Relaxed point defects in Y6MoO12 (R-3)

Each is one defect in a periodic cell, named by the atoms that it adds and removes. Nearby atoms may have rearranged, and its site needn't be the most stable one. Unless it was free, the lattice is the bulk crystal's, which may come from another functional.

One O vacancy (Mo4O47Y24, charge +2), loosely relaxed in r2SCAN:
75
Lattice="-4.875 -8.4437 0 4.875 -8.4437 0 0 -5.6291 12.4366" pbc="T T T"
Mo 4.827 -8.448 0.042
Y -2.301 -10.844 0.224
Y 1.465 -9.46 0.228
Y 0.878 -13.463 0.319
O -1.202 -12.842 0.589
O 2.024 -11.537 0.611
O -0.74 -9.387 0.608
O 0.464 -1.579 1.039
O 3.273 -8.117 1.073
O -3.833 -7.249 1.085
O 1.584 -5.926 2.042
O -1.079 -6.875 2.071
O -0.523 -4.091 2.077
O -2.05 -10.974 2.442
O 0.792 -13.152 2.517
O 1.261 -9.648 2.469
Y -1.451 -13.028 2.859
Y 2.291 -11.623 2.906
Y -0.818 -9.108 2.892
Mo 0.004 -5.634 3.114
Y 1.466 -15.119 3.325
Y -4.052 -10.617 3.328
Y 2.584 -8.091 3.336
O -0.795 -14.981 3.695
O -2.837 -8.734 3.747
O 3.626 -10.063 3.752
O 0.532 -7.185 4.16
O -1.601 -5.33 4.153
O 1.076 -4.44 4.181
O -1.093 -12.449 5.134
O 1.606 -11.622 5.213
O -0.497 -9.751 5.167
O 1.202 -15.304 5.619
O -4.079 -10.362 5.6
O 2.867 -8.157 5.607
Y -0.848 -14.652 5.857
Y 3.452 -10.244 5.99
Y -2.588 -8.823 5.981
Mo 0.005 -11.259 6.206
Y 2.577 -13.716 6.399
Y -3.411 -12.291 6.438
Y 0.846 -7.757 6.44
O 4.102 -12.203 6.84
O -1.261 -7.26 6.835
O -2.729 -14.355 6.978
O 0.451 -12.914 7.248
O -1.578 -10.949 7.28
O 1.083 -10.055 7.278
O -0.986 -18.094 8.264
O 1.512 -17.219 8.26
O 2.843 -13.792 8.693
O -3.647 -12.398 8.735
O 0.703 -7.488 8.705
Y 4.015 -11.976 9.083
Y -1.493 -7.421 9.098
Y -2.781 -14.366 9.24
Mo 0.08 -17.122 9.462
Y -2.166 -10.982 9.545
Y 1.405 -9.413 9.514
Y 0.885 -13.264 9.561
O -1.232 -12.948 9.929
O -0.8 -9.356 9.947
O 2.057 -11.456 9.952
O -1.555 -16.368 10.062
O 0.957 -15.588 10.134
O 0.532 -18.489 10.496
O -0.512 -21.012 11.377
O 3.735 -15.285 11.394
O -3.254 -14.438 11.47
O 0.819 -13.13 11.805
O -2.003 -11.015 11.804
O 1.281 -9.579 11.764
Y -1.405 -13.071 12.249
Y 2.295 -11.567 12.234
Y -0.819 -9.094 12.239

One Y vacancy (Mo4O48Y23, charge -3), loosely relaxed in r2SCAN:
75
Lattice="-4.875 -8.4437 0 4.875 -8.4437 0 0 -5.6291 12.4366" pbc="T T T"
Y 0.847 -13.404 0.224
Y -2.264 -10.936 0.218
Y 1.442 -9.476 0.226
O -1.236 -12.907 0.641
O 2.036 -11.532 0.64
O -0.784 -9.381 0.621
O 3.274 -8.161 0.97
O -3.761 -7.225 0.983
O 0.554 -1.542 1.039
O -1.085 -6.857 2.045
O 1.544 -5.934 2.009
O -0.518 -4.052 2.045
O 0.794 -13.119 2.503
O -1.996 -11.012 2.462
O 1.237 -9.66 2.486
Y 2.304 -11.635 2.939
Y -0.833 -9.13 2.947
Y -1.443 -13.11 2.961
Mo -0.02 -5.639 3.095
O -0.767 -15.111 3.342
Y -4.017 -10.633 3.321
Y 1.365 -15.108 3.356
Y 2.595 -8.114 3.389
O 3.675 -10.089 3.698
O -2.866 -8.742 3.68
O 0.464 -7.13 4.14
O -1.575 -5.219 4.127
O 1.139 -4.415 4.114
O -1.013 -12.218 5.066
O 1.633 -11.551 5.207
O -0.534 -9.558 5.246
O 1.312 -15.26 5.503
O 2.637 -8.351 5.489
O -4.072 -10.351 5.581
Y 3.438 -10.221 6
Y -2.638 -8.728 5.983
Mo -0.016 -11.254 6.257
Y 2.474 -13.705 6.42
Y -3.387 -12.334 6.398
Y 0.814 -7.779 6.433
O 4.091 -12.224 6.836
O -2.98 -14.355 6.855
O -1.287 -7.218 6.908
O -1.607 -10.967 7.302
O 1.072 -9.963 7.307
O 0.575 -12.623 7.38
O -1.03 -18.115 8.283
O 1.61 -17.249 8.311
O -0.448 -15.308 8.489
O 2.824 -13.803 8.729
O -3.632 -12.435 8.704
O 0.781 -7.505 8.781
Y -2.577 -14.407 8.986
Y 4.039 -11.933 9.084
Y -1.45 -7.428 9.128
Mo 0.01 -16.872 9.325
Y -2.306 -10.881 9.544
Y 1.444 -9.467 9.527
Y 0.817 -13.435 9.566
O -1.257 -12.862 9.961
O 2.037 -11.53 9.976
O -0.775 -9.39 9.96
O 0.563 -18.449 10.427
O -1.568 -16.686 10.431
O 1.166 -15.707 10.436
O -0.518 -20.999 11.356
O 3.855 -15.34 11.369
O -3.267 -14.415 11.351
O 0.771 -13.154 11.822
O -2 -10.992 11.839
O 1.243 -9.669 11.834
Y -1.48 -13.076 12.217
Y 2.3 -11.642 12.234
Y -0.819 -9.106 12.236
Mo -4.856 -14.084 12.415

One Y vacancy (Mo4O48Y23, charge -2, atomic moments summing to 0.9 μB), loosely relaxed in r2SCAN:
75
Lattice="-4.875 -8.4437 0 4.875 -8.4437 0 0 -5.6291 12.4366" pbc="T T T"
Y 0.848 -13.403 0.217
Y -2.274 -10.926 0.213
Y 1.44 -9.477 0.235
O -1.234 -12.892 0.632
O 2.041 -11.529 0.641
O -0.784 -9.382 0.628
O 3.276 -8.161 0.989
O -3.769 -7.227 0.992
O 0.544 -1.547 1.043
O -1.08 -6.845 2.05
O 1.558 -5.949 2.039
O -0.518 -4.042 2.066
O 0.793 -13.106 2.502
O -2.021 -11.002 2.469
O 1.235 -9.643 2.497
Y -1.438 -13.092 2.944
Y 2.295 -11.612 2.935
Y -0.847 -9.132 2.946
Mo -0.028 -5.637 3.105
Y -4.045 -10.619 3.314
O -0.763 -15.095 3.355
Y 1.372 -15.096 3.358
Y 2.575 -8.057 3.367
O -2.879 -8.736 3.693
O 3.64 -10.039 3.758
O -1.582 -5.236 4.141
O 1.122 -4.406 4.134
O 0.466 -7.131 4.157
O -1.03 -12.252 5.083
O 1.621 -11.551 5.207
O -0.543 -9.573 5.244
O 1.285 -15.237 5.512
O -4.074 -10.36 5.597
O 2.707 -8.205 5.565
Y 3.422 -10.213 6.033
Y -2.667 -8.707 5.983
Mo -0.029 -11.276 6.252
Y 2.471 -13.698 6.417
Y -3.382 -12.314 6.361
Y 0.732 -7.861 6.426
O -2.891 -14.452 6.785
O 4.097 -12.2 6.823
O -1.3 -7.211 6.899
O -1.616 -10.959 7.29
O 1.104 -9.963 7.283
O 0.568 -12.61 7.391
O -1.024 -18.12 8.279
O 1.616 -17.244 8.304
O -0.428 -15.323 8.437
O -3.601 -12.546 8.637
O 2.836 -13.798 8.722
O 0.778 -7.505 8.74
Y -2.519 -14.487 9.069
Y 4.068 -11.943 9.097
Y -1.451 -7.425 9.129
Mo 0.02 -16.87 9.303
Y -2.301 -10.916 9.537
Y 1.438 -9.482 9.524
Y 0.845 -13.424 9.58
O -0.783 -9.403 9.942
O -1.247 -12.892 9.968
O 2.062 -11.53 9.973
O 0.559 -18.493 10.387
O -1.592 -16.63 10.382
O 1.145 -15.711 10.436
O -0.513 -21.003 11.363
O 3.853 -15.335 11.37
O -3.255 -14.424 11.365
O 0.78 -13.15 11.828
O -2.003 -10.997 11.825
O 1.242 -9.665 11.822
Y -1.47 -13.073 12.229
Y 2.305 -11.632 12.238
Y -0.824 -9.112 12.231
Mo -4.859 -14.085 12.428

One Mo vacancy (Mo3O48Y24, charge -6), loosely relaxed in r2SCAN:
75
Lattice="-4.875 -8.4437 0 4.875 -8.4437 0 0 -5.6291 12.4366" pbc="T T T"
Y 0.803 -13.525 0.2
Y -2.367 -10.818 0.202
Y 1.561 -9.426 0.198
O -1.266 -12.825 0.717
O 1.994 -11.567 0.72
O -0.727 -9.375 0.721
O 2.783 -7.896 1.134
O -3.36 -6.908 1.134
O 0.57 -2.084 1.136
O -0.874 -6.937 2.095
O 1.563 -5.726 2.087
O -0.696 -4.221 2.092
O 0.707 -13.093 2.631
O -1.94 -10.954 2.629
O 1.236 -9.734 2.634
Y -1.458 -13.024 2.901
Y 2.261 -11.646 2.904
Y -0.798 -9.109 2.903
Mo 0 -5.629 3.068
Y 1.422 -15.081 3.249
Y -4.02 -10.584 3.25
Y 2.598 -8.114 3.25
O -0.806 -15.011 3.764
O 3.653 -10.076 3.765
O -2.848 -8.686 3.766
O 0.619 -7.173 4.192
O -1.647 -5.387 4.19
O 1.027 -4.326 4.196
O -1.076 -12.48 5.186
O 1.598 -11.578 5.192
O -0.521 -9.71 5.191
O 1.207 -15.296 5.661
O -4.093 -10.288 5.663
O 2.888 -8.194 5.659
Y -0.856 -14.746 6.024
Y 3.456 -10.251 6.023
Y -2.593 -8.774 6.027
Mo -0.001 -11.258 6.217
Y 2.594 -13.74 6.404
Y -3.457 -12.266 6.409
Y 0.853 -7.768 6.407
O -2.89 -14.323 6.776
O 4.093 -12.228 6.772
O -1.208 -7.219 6.773
O 0.52 -12.805 7.242
O -1.6 -10.937 7.242
O 1.075 -10.034 7.247
O -1.027 -18.19 8.237
O 1.646 -17.13 8.243
O -0.619 -15.342 8.241
O 2.847 -13.829 8.667
O -3.655 -12.439 8.668
O 0.805 -7.505 8.67
Y -2.597 -14.4 9.184
Y 4.018 -11.932 9.182
Y -1.424 -7.435 9.184
Mo -0.001 -16.886 9.366
Y 0.795 -13.405 9.53
Y -2.261 -10.87 9.529
Y 1.458 -9.493 9.533
O -1.237 -12.78 9.8
O 1.94 -11.562 9.805
O -0.708 -9.422 9.803
O 0.695 -18.294 10.343
O -1.565 -16.789 10.345
O 0.874 -15.578 10.337
O -0.571 -20.431 11.295
O 3.359 -15.608 11.299
O -2.786 -14.62 11.298
O 0.729 -13.14 11.713
O -1.995 -10.947 11.714
O 1.265 -9.689 11.717
Y -1.562 -13.09 12.235
Y 2.368 -11.695 12.233
Y -0.806 -8.991 12.235

One Mo vacancy (Mo3O48Y24, charge -5, atomic moments summing to 0.8 μB), loosely relaxed in r2SCAN:
75
Lattice="-4.875 -8.4437 0 4.875 -8.4437 0 0 -5.6291 12.4366" pbc="T T T"
Y 0.796 -13.509 0.185
Y -2.368 -10.833 0.219
Y 1.534 -9.422 0.217
O -1.268 -12.827 0.711
O 1.993 -11.559 0.697
O -0.737 -9.374 0.713
O 2.812 -7.885 1.126
O -3.371 -6.963 1.108
O 0.552 -2.077 1.13
O -0.92 -6.926 2.088
O 1.56 -5.766 2.082
O -0.69 -4.223 2.086
O 0.723 -13.117 2.594
O -1.947 -10.96 2.618
O 1.237 -9.723 2.613
Y -1.457 -13.032 2.894
Y 2.257 -11.643 2.897
Y -0.805 -9.111 2.904
Mo -0.006 -5.633 3.071
Y 1.421 -15.088 3.279
Y -4.024 -10.586 3.254
Y 2.599 -8.119 3.273
O -0.8 -15.011 3.763
O 3.647 -10.078 3.763
O -2.852 -8.693 3.762
O 0.6 -7.184 4.181
O -1.647 -5.383 4.189
O 1.027 -4.34 4.185
O -1.077 -12.479 5.182
O 1.596 -11.58 5.185
O -0.52 -9.709 5.19
O 1.212 -15.293 5.649
O -4.095 -10.293 5.653
O 2.886 -8.191 5.651
Y -0.853 -14.741 6.027
Y 3.453 -10.252 6.024
Y -2.593 -8.782 6.024
Mo -0.001 -11.258 6.217
Y 2.592 -13.733 6.408
Y -3.453 -12.265 6.409
Y 0.851 -7.774 6.407
O -2.887 -14.325 6.783
O 4.094 -12.223 6.78
O -1.213 -7.223 6.786
O 0.519 -12.807 7.244
O -1.597 -10.934 7.248
O 1.076 -10.036 7.251
O -1.026 -18.175 8.247
O 1.647 -17.134 8.244
O -0.6 -15.332 8.252
O 2.851 -13.823 8.671
O -3.648 -12.437 8.669
O 0.799 -7.504 8.671
Y -2.599 -14.396 9.163
Y 4.023 -11.929 9.177
Y -1.423 -7.427 9.155
Mo 0.005 -16.884 9.362
Y 0.803 -13.405 9.53
Y -2.259 -10.873 9.536
Y 1.455 -9.483 9.54
O -1.237 -12.79 9.82
O 1.945 -11.555 9.816
O -0.725 -9.397 9.84
O 0.689 -18.293 10.348
O 0.921 -15.59 10.345
O -1.56 -16.751 10.351
O -0.553 -20.438 11.303
O 3.372 -15.551 11.327
O -2.811 -14.63 11.307
O 0.737 -13.142 11.722
O -1.994 -10.955 11.736
O 1.266 -9.687 11.722
Y -1.536 -13.094 12.216
Y 2.366 -11.68 12.214
Y -0.797 -9.006 12.25

One interstitial O atom (Mo4O49Y24, charge -2), loosely relaxed in r2SCAN:
77
Lattice="-4.875 -8.4437 0 4.875 -8.4437 0 0 -5.6291 12.4366" pbc="T T T"
Mo -0.006 -16.843 0.033
Y 0.853 -13.411 0.194
Y -2.338 -10.857 0.192
Y 1.461 -9.375 0.195
O -1.207 -12.803 0.622
O 1.974 -11.459 0.627
O -0.787 -9.377 0.623
O 3.306 -7.987 1.046
O -3.742 -7.251 1.048
O 0.421 -1.515 1.049
O -1.06 -6.829 2.098
O 1.603 -5.878 2.102
O -0.556 -4.045 2.099
O 0.91 -13.248 2.384
O -2.228 -10.993 2.384
O 1.295 -9.403 2.383
Y -1.267 -12.896 2.95
Y 2.08 -11.469 2.955
Y -0.832 -9.281 2.954
Mo -0.007 -5.585 3.14
Y 1.531 -15.104 3.36
Y -4.147 -10.604 3.361
Y 2.589 -7.933 3.359
O -0.733 -14.9 3.761
O 3.547 -10 3.763
O -2.836 -8.744 3.763
O -0.009 -11.213 3.872
O 0.58 -7.075 4.218
O -1.594 -5.349 4.214
O 0.987 -4.331 4.22
O -1.298 -12.562 5.356
O 1.805 -11.662 5.359
O -0.525 -9.418 5.356
O 1.25 -15.254 5.625
O -4.125 -10.284 5.628
O 2.861 -8.109 5.622
Mo -0.009 -11.213 5.889
Y -0.824 -14.682 6.078
Y 3.407 -10.188 6.076
Y -2.599 -8.773 6.078
Y 2.578 -13.637 6.462
Y -3.402 -12.241 6.458
Y 0.805 -7.765 6.463
O -2.871 -14.321 6.924
O 4.115 -12.142 6.926
O -1.262 -7.178 6.924
O 0.48 -12.784 7.201
O -1.591 -10.855 7.196
O 1.109 -10.01 7.201
O -1.077 -18.064 8.313
O 1.592 -17.169 8.318
O -0.525 -15.302 8.315
O 2.844 -13.746 8.761
O -3.62 -12.415 8.759
O 0.767 -7.482 8.764
Y -2.603 -14.4 9.145
Y 4.052 -11.873 9.145
Y -1.461 -7.37 9.144
Mo -0.006 -16.845 9.371
Y 0.811 -13.32 9.485
Y -2.236 -10.862 9.487
Y 1.407 -9.458 9.487
O -1.251 -12.838 9.98
O 2.027 -11.48 9.984
O -0.791 -9.32 9.979
O 0.545 -18.382 10.382
O -1.608 -16.551 10.383
O 1.054 -15.599 10.38
O -0.49 -20.904 11.409
O 3.758 -15.234 11.409
O -3.277 -14.393 11.412
O 0.773 -13.071 11.821
O -2.003 -10.957 11.817
O 1.213 -9.615 11.822
Y -1.437 -13.028 12.274
Y 2.286 -11.55 12.278
Y -0.863 -9.063 12.277

One interstitial O atom (Mo4O49Y24, charge -1, atomic moments summing to 0.9 μB), loosely relaxed in r2SCAN:
77
Lattice="-4.875 -8.4437 0 4.875 -8.4437 0 0 -5.6291 12.4366" pbc="T T T"
Mo 0.007 -16.846 0.03
Y 0.844 -13.416 0.18
Y -2.306 -10.857 0.219
Y 1.464 -9.381 0.184
O -1.211 -12.809 0.642
O 1.994 -11.466 0.6
O -0.778 -9.358 0.641
O 3.309 -8.004 1.043
O -3.747 -7.242 1.053
O 0.471 -1.514 1.065
O -1.045 -6.835 2.09
O 1.625 -5.859 2.117
O -0.565 -4.043 2.084
O 0.915 -13.229 2.38
O 1.319 -9.445 2.382
O -2.113 -10.97 2.463
Y -1.259 -12.933 2.94
Y 2.206 -11.51 2.852
Y -0.787 -9.186 2.957
Mo 0.002 -5.59 3.144
Y 2.607 -7.961 3.342
Y 1.519 -15.096 3.351
Y -4.093 -10.585 3.358
O -0.732 -14.911 3.76
O 3.584 -10.011 3.756
O -2.824 -8.721 3.762
O 0.087 -11.245 3.981
O 0.559 -7.112 4.189
O -1.594 -5.332 4.199
O 0.977 -4.338 4.216
O 1.721 -11.637 5.294
O -1.328 -12.554 5.369
O -0.588 -9.439 5.369
O 1.23 -15.241 5.623
O -4.123 -10.287 5.629
O 2.842 -8.111 5.609
Mo -0.1 -11.196 6.012
Y 3.421 -10.169 6.047
Y -0.849 -14.683 6.072
Y -2.636 -8.744 6.075
Y 2.571 -13.668 6.464
Y -3.445 -12.256 6.462
Y 0.794 -7.767 6.463
O -2.899 -14.332 6.911
O 4.065 -12.131 6.891
O -1.27 -7.17 6.912
O 0.492 -12.752 7.218
O -1.612 -10.872 7.235
O 1.07 -10.035 7.217
O -1.091 -18.052 8.298
O 1.588 -17.163 8.321
O -0.537 -15.296 8.307
O -3.643 -12.417 8.738
O 0.762 -7.491 8.749
O 2.838 -13.747 8.752
Y -2.613 -14.4 9.144
Y 4.035 -11.867 9.143
Y -1.461 -7.369 9.15
Mo -0.015 -16.838 9.364
Y 0.808 -13.323 9.5
Y -2.268 -10.865 9.519
Y 1.414 -9.453 9.508
O -1.262 -12.837 9.971
O 2.025 -11.481 9.987
O -0.794 -9.331 9.969
O 0.525 -18.388 10.374
O -1.609 -16.542 10.391
O 1.047 -15.599 10.378
O -0.488 -20.906 11.409
O 3.78 -15.243 11.411
O -3.273 -14.387 11.41
O 0.773 -13.071 11.823
O -2.008 -10.957 11.815
O 1.235 -9.605 11.824
Y -1.437 -13.025 12.261
Y 2.289 -11.554 12.272
Y -0.841 -9.07 12.25

One interstitial Y atom (Mo4O48Y25, charge +3), loosely relaxed in r2SCAN:
77
Lattice="-4.875 -8.4437 0 4.875 -8.4437 0 0 -5.6291 12.4366" pbc="T T T"
Mo -0.002 -16.886 0.017
Y 0.836 -13.395 0.219
Y -2.272 -10.91 0.219
Y 1.426 -9.466 0.223
O -1.25 -12.884 0.65
O 2.034 -11.526 0.654
O -0.79 -9.359 0.653
O 3.279 -8.114 1.049
O -3.8 -7.227 1.055
O 0.511 -1.545 1.05
O -1.093 -6.851 1.96
O 1.609 -5.961 1.955
O -0.518 -4.064 1.959
O 0.752 -13.136 2.517
O -2.003 -10.971 2.515
O 1.248 -9.671 2.518
Mo 0.003 -5.624 2.691
Y -1.446 -13.033 2.894
Y 2.26 -11.627 2.898
Y -0.815 -9.113 2.896
Y 1.38 -15.076 3.335
Y -3.998 -10.547 3.332
Y 2.611 -8.149 3.333
O -0.841 -14.99 3.779
O 3.649 -10.113 3.775
O -2.815 -8.667 3.779
O 0.518 -7.173 4.055
O -1.601 -5.303 4.057
O 1.072 -4.413 4.056
O -1.158 -12.412 5.255
O 1.571 -11.678 5.255
O -0.421 -9.681 5.255
O 1.183 -15.219 5.641
O -4.019 -10.307 5.634
O 2.835 -8.253 5.636
Y -0.007 -5.637 5.569
Y -0.94 -14.804 6.032
Y 3.547 -10.296 6.028
Y -2.605 -8.676 6.035
Mo -0.004 -11.257 6.243
Y 2.202 -13.561 6.55
Y -3.11 -12.024 6.554
Y 0.896 -8.195 6.561
O -3.016 -14.298 6.733
O 4.132 -12.347 6.731
O -1.121 -7.137 6.735
O 0.306 -12.824 7.35
O -1.517 -10.746 7.346
O 1.188 -10.212 7.36
O -0.979 -18.187 8.261
O 1.613 -17.083 8.266
O -0.64 -15.389 8.266
O 2.776 -13.789 8.665
O -3.584 -12.404 8.671
O 0.806 -7.586 8.675
Y -2.626 -14.444 9.136
Y 4.07 -11.939 9.129
Y -1.443 -7.389 9.13
Mo -0.002 -16.887 9.343
Y 0.793 -13.412 9.627
Y -2.264 -10.869 9.625
Y 1.46 -9.496 9.632
O -1.283 -12.888 9.96
O 2.057 -11.553 9.961
O -0.78 -9.328 9.959
O 0.549 -18.412 10.377
O -1.595 -16.608 10.38
O 1.037 -15.651 10.382
O -0.477 -20.972 11.368
O 3.778 -15.256 11.367
O -3.296 -14.43 11.376
O 0.766 -13.131 11.844
O -2.005 -10.983 11.842
O 1.235 -9.664 11.847
Y -1.499 -13.092 12.168
Y 2.345 -11.645 12.168
Y -0.842 -9.034 12.166

One interstitial Mo atom (Mo5O48Y24, charge +6), loosely relaxed in r2SCAN:
77
Lattice="-4.875 -8.4437 0 4.875 -8.4437 0 0 -5.6291 12.4366" pbc="T T T"
Mo -0.002 -16.886 0.095
Y 0.832 -13.388 0.237
Y -2.263 -10.908 0.236
Y 1.426 -9.47 0.237
O -1.251 -12.871 0.618
O 2.026 -11.531 0.617
O -0.776 -9.365 0.615
O 3.295 -8.094 1.059
O -3.785 -7.249 1.06
O 0.487 -1.541 1.06
O -1.09 -6.819 2.046
O 1.581 -5.977 2.049
O -0.487 -4.084 2.048
O 0.776 -13.148 2.493
O -2.026 -10.981 2.49
O 1.251 -9.643 2.491
Y -1.428 -13.043 2.872
Y 2.263 -11.605 2.872
Y -0.832 -9.125 2.87
Mo 0.001 -5.627 3.012
Y 1.43 -15.106 3.254
Y -4.05 -10.575 3.257
Y 2.612 -8.089 3.254
O -0.785 -15.006 3.769
O 3.637 -10.058 3.77
O -2.852 -8.704 3.774
O 0.503 -7.226 4.086
O -1.635 -5.266 4.084
O 1.131 -4.393 4.087
O -1.048 -12.524 5.245
O 1.621 -11.531 5.241
O -0.566 -9.719 5.237
O 1.216 -15.251 5.645
O -4.063 -10.316 5.643
O 2.845 -8.209 5.642
Y -0.873 -14.804 5.959
Y 3.506 -10.242 5.959
Y -2.63 -8.735 5.962
Y 2.374 -13.512 6.075
Y -3.144 -12.185 6.081
Y 0.765 -8.072 6.08
Mo 0.001 -11.256 6.347
O 1.591 -5.919 6.747
O -1.055 -6.871 6.76
O -0.552 -4.096 6.757
O 0.585 -12.762 7.327
O -1.594 -11.002 7.325
O 1.013 -9.997 7.327
Mo 0 -5.628 7.772
O -1.014 -18.146 8.217
O 1.594 -17.141 8.219
O -0.586 -15.382 8.217
O 3.279 -13.78 8.793
O -3.82 -12.832 8.785
O 0.554 -7.159 8.786
Mo -0.002 -16.888 9.197
Y -2.372 -14.63 9.472
Y 4.109 -11.629 9.462
Y -1.731 -7.513 9.461
Y 0.871 -13.339 9.586
Y -2.245 -10.965 9.582
Y 1.369 -9.457 9.585
O -1.216 -12.891 9.9
O 2.03 -11.49 9.902
O -0.812 -9.382 9.901
O 0.566 -18.425 10.306
O -1.62 -16.612 10.303
O 1.049 -15.619 10.3
O -0.504 -20.917 11.457
O 3.748 -15.304 11.455
O -3.236 -14.433 11.462
O 0.786 -13.137 11.775
O -2.023 -10.994 11.771
O 1.238 -9.64 11.774
Y -1.431 -13.036 12.29
Y 2.261 -11.61 12.29
Y -0.825 -9.125 12.288

One interstitial Mo atom (Mo5O48Y24, charge +5, atomic moments summing to 0.9 μB), loosely relaxed in r2SCAN:
77
Lattice="-4.875 -8.4437 0 4.875 -8.4437 0 0 -5.6291 12.4366" pbc="T T T"
Mo -0.016 -16.885 0.075
Y 0.824 -13.395 0.228
Y -2.272 -10.897 0.235
Y 1.439 -9.476 0.226
O -1.255 -12.864 0.625
O 2.028 -11.538 0.614
O -0.765 -9.372 0.62
O 3.285 -8.102 1.053
O -3.804 -7.246 1.062
O 0.486 -1.537 1.06
O -1.072 -6.823 2.046
O -0.487 -4.089 2.047
O 1.59 -5.968 2.055
O 0.765 -13.141 2.488
O -2.028 -10.975 2.493
O 1.255 -9.649 2.484
Y -1.439 -13.037 2.882
Y 2.272 -11.615 2.873
Y -0.825 -9.118 2.879
Mo 0.016 -5.628 3.032
Y 1.417 -15.1 3.254
Y -4.048 -10.563 3.268
Y 2.601 -8.096 3.275
O -0.802 -15.003 3.76
O 3.631 -10.063 3.772
O -2.843 -8.69 3.761
O 0.501 -7.223 4.102
O -1.643 -5.273 4.077
O 1.108 -4.385 4.111
O 1.608 -11.56 5.218
O -0.555 -9.727 5.237
O -1.083 -12.527 5.257
O 1.191 -15.238 5.62
O -4.063 -10.284 5.627
O 2.829 -8.205 5.648
Y -0.889 -14.794 5.96
Y 3.503 -10.252 5.977
Y -2.625 -8.699 5.963
Y 2.419 -13.537 6.09
Y 0.744 -8.08 6.147
Y -3.185 -12.147 6.156
Mo 0.009 -11.28 6.329
O 1.546 -5.905 6.7
O 4.266 -12.409 6.815
O -1.135 -6.969 6.799
O 0.598 -12.785 7.318
O -1.568 -10.995 7.336
O 1.046 -10.042 7.315
Mo 0 -5.628 7.772
O -1.045 -18.101 8.228
O 1.568 -17.148 8.208
O -0.598 -15.358 8.226
O -3.74 -12.731 8.745
O 0.609 -7.29 8.728
O 3.329 -13.795 8.843
Mo -0.01 -16.863 9.215
Y 4.131 -11.619 9.396
Y -1.69 -7.553 9.387
Y -2.418 -14.606 9.454
Y 0.888 -13.349 9.583
Y -2.251 -11 9.581
Y 1.373 -9.448 9.566
O -1.191 -12.904 9.925
O 2.045 -11.495 9.896
O -0.812 -9.415 9.917
O 0.554 -18.415 10.307
O -1.608 -16.583 10.326
O 1.084 -15.616 10.287
O -0.502 -20.92 11.441
O 3.768 -15.313 11.432
O -3.231 -14.425 11.467
O 0.802 -13.14 11.784
O -2.032 -11.009 11.783
O 1.243 -9.636 11.772
Y -1.417 -13.043 12.291
Y 2.274 -11.603 12.269
Y -0.827 -9.135 12.276

O in place of one Y atom (Mo4O49Y23, charge +1, atomic moments summing to 1.7 μB), loosely relaxed in r2SCAN:
76
Lattice="-4.875 -8.4437 0 4.875 -8.4437 0 0 -5.6291 12.4366" pbc="T T T"
Y 0.819 -13.406 0.14
Y -2.285 -10.888 0.189
Y 1.438 -9.483 0.221
O -0.772 -9.381 0.648
O -1.244 -12.852 0.666
O 2.027 -11.547 0.675
O -3.72 -7.187 0.997
O 3.335 -8.118 1.098
O 0.545 -1.516 1.072
O -1.054 -6.854 2.051
O -0.503 -4.118 2.065
O 1.703 -5.977 2.161
O 0.76 -13.19 2.536
O -2.039 -10.974 2.509
O 1.239 -9.653 2.516
Y -1.441 -12.98 2.921
Y 2.281 -11.623 2.925
Y -0.822 -9.126 2.945
Y 1.743 -15.083 3.074
Mo 0.057 -5.602 3.147
Y -4.063 -10.545 3.324
Y 2.515 -8.103 3.327
O 3.614 -10.045 3.739
O -2.857 -8.66 3.812
O -0.577 -15.098 3.894
O 0.456 -7.167 4.13
O -1.578 -5.306 4.169
O 1.101 -4.389 4.16
O -1.023 -12.276 5.083
O 1.632 -11.593 5.208
O -0.503 -9.605 5.224
O -0.357 -15.048 5.281
O 0.978 -15.165 5.488
O 2.648 -8.209 5.506
O -4.108 -10.362 5.592
Y 3.405 -10.175 6.039
Y -2.519 -8.978 6.078
Mo 0.017 -11.309 6.237
Y -3.392 -12.3 6.405
Y 0.705 -7.862 6.402
Y 2.565 -13.592 6.468
O -2.895 -14.452 6.785
O 4.095 -12.172 6.84
O -1.435 -7.187 6.758
O -1.657 -10.912 7.232
O 1.087 -9.979 7.262
O 0.554 -12.636 7.38
O -1.039 -18.093 8.268
O 1.617 -17.238 8.289
O -0.421 -15.32 8.396
O -3.597 -12.575 8.629
O 2.85 -13.776 8.703
O 0.722 -7.483 8.673
Y -2.515 -14.512 9.114
Y 4.093 -11.895 9.144
Y -1.491 -7.411 9.113
Mo 0.008 -16.851 9.283
Y -2.288 -10.923 9.524
Y 1.418 -9.466 9.518
Y 0.854 -13.409 9.601
O -0.799 -9.371 9.94
O -1.242 -12.905 9.972
O 2.063 -11.51 9.977
O 0.536 -18.525 10.344
O -1.612 -16.583 10.354
O 1.141 -15.72 10.427
O -0.521 -20.983 11.413
O 3.809 -15.289 11.4
O -3.276 -14.428 11.384
O -2.01 -10.988 11.804
O 1.235 -9.645 11.827
O 0.806 -13.144 11.852
Y -1.451 -13.058 12.232
Y 2.292 -11.6 12.241
Y -0.846 -9.137 12.213
Mo -0.003 -5.656 12.41
